FrRbNaSb (P-3m1)

The starting structure is a guess, made by putting other elements into another crystal's structure, with its cell estimated from like compounds, by learned potentials and a fit to DFT's volumes.

Method
We optimised the atoms and lattice with plane-wave HSE06 in our DFT code, keeping the symmetry. We then ran TASK (VASP) on the result. For comparison we relaxed it with r2SCAN (our DFT code) and the machine-learned potential PET-MAD-S 1.6+D3(BJ).

Computing times, on virtual CPUs of a shared AMD EPYC server
Method | k-points | One run
HSE06 (our DFT code) | 5×5×2 | 64 s on 4 CPUs
r2SCAN (our DFT code) | 5×5×2 | 44 s on 1 CPU
TASK (VASP) | 5×5×2 | not given
LAK (VASP) | 5×5×2 | not given
B1WC (VASP) | 4×4×2 | not given
PET-MAD-S 1.6+D3(BJ) | n/a | under 1 s on 1 CPU
One run is the wall time to compute the 8-atom cell from scratch, at fixed geometry with those k-points, plus any analysis of its bands, orbitals and charges, which differs between methods. Semilocal runs correct the energies, forces and stresses of B1WC (VASP) for a coarse k-mesh, and a single run's time leaves them out.

Spin-orbit coupling is left out of the properties listed below, though the crystal holds Sb. TASK is a meta-GGA for band gaps, whose exchange depends strongly on the kinetic energy density, with LDA correlation.

Structure
Trigonal, P-3m1 (No. 164), with a = 5.738 Å, c = 12.860 Å
Na 2c (0, 0, 0.2764)
Rb 2d (1/3, 2/3, 0.4193)
Sb 2d (2/3, 1/3, 0.2725)
Fr 2d (1/3, 2/3, 0.1045)

Properties
Property | HSE06 | r2SCAN | PET-MAD-S 1.6+D3(BJ) | TASK
Band gap (eV) | 0.70 | 0.60 | n/a | 1.91
Formation energy (eV/atom) | −0.435 | −0.528 | −0.536 | n/a
Volume per atom (Å³) | 45.83 | 45.35 | 43.12 | n/a
Bulk modulus (GPa) | 10 | 11 | 14 | n/a
Harmonic-mean electron mass (m_e) | n/a | 0.141 | n/a | 0.252
Shear modulus (GPa) | 6 | 7 | 8 | n/a
Debye temperature from elasticity (K) | 114 | 121 | 128 | n/a
Highest TO phonon at Γ (cm⁻¹) | n/a | n/a | 141 | n/a

In HSE06 the gap is direct.

Stability
At 0 K, PBEsol in our DFT code finds no imaginary vibration at the zone centre.